Relaxed structures from a DFT study of the Cu adatom on Al/Cu-terminated θ-CuAl2(101)

They can include metastable forms and reference structures, such as a clean host or a free molecule. Learned potentials proposed many of the starting structures, and made any amorphous part.

A slab (Al132Cu61), relaxed in r2SCAN with the first 108 atoms held:
193
Lattice="11.0825 -14.1902 0 12.1128 9.4601 0 0 0 24" pbc="T T F"
Al 13.085 -11.414 6.5
Al 9.391 -6.684 6.5
Al 14.266 -6.684 6.5
Al 19.141 -6.684 6.5
Al 5.697 -1.954 6.5
Al 10.572 -1.953 6.5
Al 15.447 -1.953 6.5
Al 20.323 -1.953 6.5
Al 6.878 2.777 6.5
Al 11.753 2.777 6.5
Al 16.628 2.777 6.5
Al 12.934 7.507 6.5
Cu 8.13 -8.881 6.84
Cu 13.005 -8.881 6.84
Cu 4.436 -4.151 6.84
Cu 9.311 -4.151 6.84
Cu 14.186 -4.151 6.84
Cu 19.061 -4.151 6.84
Cu 0.741 0.579 6.84
Cu 5.617 0.579 6.84
Cu 10.492 0.579 6.84
Cu 15.367 0.579 6.84
Cu 6.798 5.309 6.84
Cu 11.673 5.309 6.84
Al 10.567 -9.572 7.18
Al 15.443 -9.572 7.18
Al 6.873 -4.842 7.18
Al 11.748 -4.842 7.18
Al 16.624 -4.842 7.18
Al 21.499 -4.842 7.18
Al 3.179 -0.112 7.18
Al 8.054 -0.112 7.18
Al 12.93 -0.112 7.18
Al 17.805 -0.112 7.18
Al 9.235 4.618 7.18
Al 14.111 4.618 7.18
Al 10.567 -11.998 8.374
Al 6.873 -7.267 8.374
Al 11.748 -7.267 8.374
Al 16.624 -7.267 8.374
Al 3.179 -2.537 8.374
Al 8.054 -2.537 8.374
Al 12.93 -2.537 8.374
Al 17.805 -2.537 8.374
Al 4.36 2.193 8.374
Al 9.235 2.193 8.374
Al 14.111 2.193 8.374
Al 10.417 6.923 8.374
Cu 9.311 -7.959 8.714
Cu 14.186 -7.959 8.714
Cu 5.617 -3.229 8.714
Cu 10.492 -3.229 8.714
Cu 15.367 -3.229 8.714
Cu 20.242 -3.229 8.714
Cu 1.923 1.502 8.714
Cu 6.798 1.501 8.714
Cu 11.673 1.501 8.714
Cu 16.548 1.501 8.714
Cu 7.979 6.232 8.714
Cu 12.854 6.232 8.714
Al 8.05 -10.156 9.055
Al 12.925 -10.156 9.055
Al 4.355 -5.426 9.055
Al 9.231 -5.426 9.055
Al 14.106 -5.426 9.055
Al 18.981 -5.426 9.055
Al 0.661 -0.696 9.055
Al 5.537 -0.696 9.055
Al 10.412 -0.696 9.055
Al 15.287 -0.696 9.055
Al 6.718 4.034 9.055
Al 11.593 4.034 9.055
Al 10.572 -9.569 10.248
Al 15.447 -9.569 10.248
Al 6.878 -4.839 10.248
Al 11.753 -4.839 10.248
Al 16.628 -4.839 10.248
Al 21.504 -4.839 10.248
Al 3.184 -0.109 10.248
Al 8.059 -0.109 10.248
Al 12.934 -0.109 10.248
Al 17.81 -0.109 10.248
Al 9.24 4.621 10.248
Al 14.115 4.622 10.248
Cu 9.311 -11.766 10.588
Cu 5.617 -7.036 10.588
Cu 10.492 -7.036 10.588
Cu 15.367 -7.036 10.588
Cu 1.923 -2.306 10.588
Cu 6.798 -2.306 10.588
Cu 11.673 -2.306 10.588
Cu 16.548 -2.306 10.588
Cu 3.104 2.424 10.588
Cu 7.979 2.424 10.588
Cu 12.854 2.424 10.588
Cu 9.16 7.154 10.588
Al 11.749 -12.457 10.929
Al 8.054 -7.727 10.929
Al 12.93 -7.727 10.929
Al 17.805 -7.727 10.929
Al 4.36 -2.997 10.929
Al 9.236 -2.997 10.929
Al 14.111 -2.997 10.929
Al 18.986 -2.997 10.929
Al 5.541 1.733 10.929
Al 10.417 1.733 10.929
Al 15.292 1.733 10.929
Al 11.598 6.463 10.929
Al 0.671 -0.722 12.137
Al 8.114 -10.174 12.198
Al 13.016 -10.169 12.196
Al 4.42 -5.476 12.154
Al 9.286 -5.431 12.199
Al 14.148 -5.426 12.19
Al 19.027 -5.415 12.165
Al 5.57 -0.682 12.212
Al 10.414 -0.696 12.21
Al 15.32 -0.72 12.187
Al 6.79 4.041 12.194
Al 11.668 4.021 12.197
Al 10.637 -8.41 12.639
Al 15.499 -8.369 12.642
Cu 6.836 -6.119 12.644
Cu 11.683 -6.056 12.62
Cu 16.577 -6.068 12.621
Al 6.939 -3.671 12.644
Al 21.427 -3.66 12.644
Al 11.696 -3.615 12.641
Al 16.584 -3.621 12.64
Cu 3.143 -1.386 12.59
Cu 17.742 -1.355 12.631
Cu 7.97 -1.345 12.634
Cu 12.841 -1.338 12.611
Al 7.885 1.124 12.642
Al 12.834 1.092 12.639
Al 17.803 1.077 12.642
Cu 14.07 3.33 12.6
Cu 4.427 3.358 12.636
Cu 9.174 3.357 12.635
Al 9.415 5.791 12.643
Cu 10.369 8.069 12.649
Cu 10.522 -10.877 12.674
Al 3.225 1.069 12.744
Al 14.094 5.799 12.651
Al 13.062 -7.651 13.741
Al 18.029 -7.67 13.708
Al 4.471 -3.135 13.663
Al 14.145 -2.972 13.739
Al 15.333 1.658 13.742
Al 11.821 -12.641 13.832
Al 8.169 -7.772 13.75
Al 19.009 -2.965 13.829
Al 10.409 1.712 13.825
Al 9.296 -2.961 13.85
Al 11.917 6.681 14.06
Cu 13.785 -11.333 14.4
Cu 20.169 -4.84 14.578
Cu 15.421 -4.705 14.643
Cu 1.583 -0.772 14.579
Cu 6.709 0.084 14.569
Cu 13.008 4.59 14.574
Cu 8.207 4.745 14.638
Cu 9.475 -9.508 14.674
Cu 5.82 -4.787 14.672
Cu 10.598 -4.757 14.659
Cu 11.708 -0.073 14.659
Cu 16.667 -0.041 14.674
Al 5.034 1.865 14.686
Al 11.876 -9.845 14.828
Cu 14.467 -9.161 14.809
Al 8.178 -5.258 14.849
Al 12.979 -5.14 14.848
Al 4.307 -0.789 14.838
Al 14.14 -0.482 14.84
Al 9.146 -0.434 14.849
Al 15.457 4.106 14.805
Al 10.585 4.294 14.835
Al 5.738 4.399 14.837
Al 17.773 -5.175 14.851
Al 19.078 -0.459 14.858
Al 9.314 -11.904 15.033
Al 5.64 -7.181 15.034
Al 10.575 -7.162 15.022
Al 15.596 -7.055 15.03
Al 6.8 -2.36 14.997
Al 7.803 2.361 15.003
Al 22.464 -5.075 15.051
Al 11.731 -2.462 15.078
Al 16.511 -2.418 15.062
Al 12.848 2.22 15.067
Al 9.379 6.981 15.075
Al 2.34 -2.924 15.317
Al 2.619 1.017 15.824
